Relaxed structures: KSrRhH6

In KSrRhH6, one Rh atom in 8 was replaced by Ru, Ir or Pt. All runs used one cell of 72 atoms, in which the atoms and the lattice relaxed.

KSrRhH6 (F-43m), relaxed in r2SCAN:
{"group": "F-43m", "cell": {"a": 7.732}, "sites": [["H", "24g", 0.035, 0.25, 0.75], ["K", "4a", 0, 0, 0], ["Rh", "4d", 0.25, 0.25, 0.75], ["Sr", "4b", 0, 0, 0.5]]}

KSrRhH6 (F-43m), relaxed in PBEsol:
{"group": "F-43m", "cell": {"a": 7.665}, "sites": [["H", "24g", 0.0331, 0.25, 0.75], ["K", "4a", 0, 0, 0], ["Rh", "4d", 0.25, 0.25, 0.75], ["Sr", "4b", 0, 0, 0.5]]}

KSrRhH6 (F-43m), relaxed in r2SCAN+D3(BJ)-ATM:
{"group": "F-43m", "cell": {"a": 7.685}, "sites": [["H", "24g", 0.0338, 0.25, 0.75], ["K", "4a", 0, 0, 0], ["Rh", "4d", 0.25, 0.25, 0.75], ["Sr", "4b", 0, 0, 0.5]]}

Ru substituting for Rh in KSrRhH6 (F-43m), 1 in 8, spin-polarized, relaxed in r2SCAN:
{"group": "F-43m", "cell": {"a": 15.484}, "sites": [["H", "24f", 0, 0, 0.1426], ["H", "24f", 0, 0, 0.3573], ["H", "24g", 0.1394, 0.25, 0.75], ["H", "24g", 0.1427, 0.25, 0.25], ["H", "96i", 0.0001, 0.1073, 0.25], ["K", "16e", 0.1246, 0.1246, 0.6246], ["K", "16e", 0.1251, 0.1251, 0.1251], ["Rh", "4c", 0.25, 0.25, 0.25], ["Rh", "24f", 0, 0, 0.25], ["Ru", "4d", 0.25, 0.25, 0.75], ["Sr", "16e", 0.1242, 0.1242, 0.8758], ["Sr", "16e", 0.1251, 0.1251, 0.3749]]}

Ru substituting for Rh in KSrRhH6 (F-43m), 1 in 8, spin-polarized, relaxed in PBEsol:
{"group": "F-43m", "cell": {"a": 15.35}, "sites": [["H", "24f", 0, 0, 0.1417], ["H", "24f", 0, 0, 0.3583], ["H", "24g", 0.1384, 0.25, 0.75], ["H", "24g", 0.1417, 0.25, 0.25], ["H", "96i", 0.0001, 0.1083, 0.25], ["K", "16e", 0.1247, 0.1247, 0.6247], ["K", "16e", 0.1251, 0.1251, 0.1251], ["Rh", "4c", 0.25, 0.25, 0.25], ["Rh", "24f", 0, 0, 0.25], ["Ru", "4d", 0.25, 0.25, 0.75], ["Sr", "16e", 0.1244, 0.1244, 0.8756], ["Sr", "16e", 0.1251, 0.1251, 0.3749]]}

Ru substituting for Rh in KSrRhH6 (F-43m), 1 in 8, spin-polarized, relaxed in r2SCAN+D3(BJ)-ATM:
{"group": "F-43m", "cell": {"a": 15.389}, "sites": [["H", "24f", 0, 0, 0.142], ["H", "24f", 0, 0, 0.3579], ["H", "24g", 0.1388, 0.25, 0.75], ["H", "24g", 0.1421, 0.25, 0.25], ["H", "96i", 0.0001, 0.1079, 0.25], ["K", "16e", 0.1246, 0.1246, 0.6246], ["K", "16e", 0.1251, 0.1251, 0.1251], ["Rh", "4c", 0.25, 0.25, 0.25], ["Rh", "24f", 0, 0, 0.25], ["Ru", "4d", 0.25, 0.25, 0.75], ["Sr", "16e", 0.1243, 0.1243, 0.8757], ["Sr", "16e", 0.1251, 0.1251, 0.3749]]}

Ir substituting for Rh in KSrRhH6 (F-43m), 1 in 8, relaxed in r2SCAN:
{"group": "F-43m", "cell": {"a": 15.466}, "sites": [["H", "24f", 0, 0, 0.1426], ["H", "24f", 0, 0, 0.3575], ["H", "24g", 0.1417, 0.25, 0.75], ["H", "24g", 0.1425, 0.25, 0.25], ["H", "96i", 0, 0.1075, 0.25], ["Ir", "4d", 0.25, 0.25, 0.75], ["K", "16e", 0.1248, 0.1248, 0.6248], ["K", "16e", 0.125, 0.125, 0.125], ["Rh", "4c", 0.25, 0.25, 0.25], ["Rh", "24f", 0, 0, 0.25], ["Sr", "16e", 0.125, 0.125, 0.375], ["Sr", "16e", 0.1251, 0.1251, 0.8749]]}

Ir substituting for Rh in KSrRhH6 (F-43m), 1 in 8, relaxed in PBEsol:
{"group": "F-43m", "cell": {"a": 15.333}, "sites": [["H", "24f", 0, 0, 0.1416], ["H", "24f", 0, 0, 0.3585], ["H", "24g", 0.1406, 0.25, 0.75], ["H", "24g", 0.1416, 0.25, 0.25], ["H", "96i", 0, 0.1084, 0.25], ["Ir", "4d", 0.25, 0.25, 0.75], ["K", "16e", 0.1247, 0.1247, 0.6247], ["K", "16e", 0.125, 0.125, 0.125], ["Rh", "4c", 0.25, 0.25, 0.25], ["Rh", "24f", 0, 0, 0.25], ["Sr", "16e", 0.125, 0.125, 0.375], ["Sr", "16e", 0.1251, 0.1251, 0.8749]]}

Ir substituting for Rh in KSrRhH6 (F-43m), 1 in 8, relaxed in r2SCAN+D3(BJ)-ATM:
{"group": "F-43m", "cell": {"a": 15.372}, "sites": [["H", "24f", 0, 0, 0.142], ["H", "24f", 0, 0, 0.3581], ["H", "24g", 0.1411, 0.25, 0.75], ["H", "24g", 0.1419, 0.25, 0.25], ["H", "96i", 0, 0.1081, 0.25], ["Ir", "4d", 0.25, 0.25, 0.75], ["K", "16e", 0.1247, 0.1247, 0.6247], ["K", "16e", 0.125, 0.125, 0.125], ["Rh", "4c", 0.25, 0.25, 0.25], ["Rh", "24f", 0, 0, 0.25], ["Sr", "16e", 0.125, 0.125, 0.375], ["Sr", "16e", 0.1251, 0.1251, 0.8749]]}

Pt substituting for Rh in KSrRhH6 (F-43m), 1 in 8, spin-polarized, relaxed in r2SCAN:
{"group": "F-43m", "cell": {"a": 15.478}, "sites": [["H", "24f", 0, 0, 0.1415], ["H", "24f", 0, 0, 0.3565], ["H", "24g", 0.1423, 0.25, 0.25], ["H", "24g", 0.1431, 0.25, 0.75], ["H", "96i", 0.0004, 0.1078, 0.7504], ["K", "16e", 0.1234, 0.1234, 0.6234], ["K", "16e", 0.1261, 0.1261, 0.1261], ["Pt", "4d", 0.25, 0.25, 0.75], ["Rh", "4c", 0.25, 0.25, 0.25], ["Rh", "24f", 0, 0, 0.2493], ["Sr", "16e", 0.1205, 0.1205, 0.8795], ["Sr", "16e", 0.126, 0.126, 0.374]]}

Pt substituting for Rh in KSrRhH6 (F-43m), 1 in 8, spin-polarized, relaxed in PBEsol:
{"group": "F-43m", "cell": {"a": 15.341}, "sites": [["H", "24f", 0, 0, 0.1405], ["H", "24f", 0, 0, 0.3574], ["H", "24g", 0.1413, 0.25, 0.25], ["H", "24g", 0.1418, 0.25, 0.75], ["H", "96i", 0.0004, 0.1088, 0.7504], ["K", "16e", 0.1233, 0.1233, 0.6233], ["K", "16e", 0.1261, 0.1261, 0.1261], ["Pt", "4d", 0.25, 0.25, 0.75], ["Rh", "4c", 0.25, 0.25, 0.25], ["Rh", "24f", 0, 0, 0.2493], ["Sr", "16e", 0.1205, 0.1205, 0.8795], ["Sr", "16e", 0.1261, 0.1261, 0.3739]]}

Pt substituting for Rh in KSrRhH6 (F-43m), 1 in 8, spin-polarized, relaxed in r2SCAN+D3(BJ)-ATM:
{"group": "F-43m", "cell": {"a": 15.381}, "sites": [["H", "24f", 0, 0, 0.1409], ["H", "24f", 0, 0, 0.3572], ["H", "24g", 0.1417, 0.25, 0.25], ["H", "24g", 0.1424, 0.25, 0.75], ["H", "96i", 0.0004, 0.1084, 0.7504], ["K", "16e", 0.1234, 0.1234, 0.6234], ["K", "16e", 0.126, 0.126, 0.126], ["Pt", "4d", 0.25, 0.25, 0.75], ["Rh", "4c", 0.25, 0.25, 0.25], ["Rh", "24f", 0, 0, 0.2494], ["Sr", "16e", 0.1207, 0.1207, 0.8793], ["Sr", "16e", 0.126, 0.126, 0.374]]}
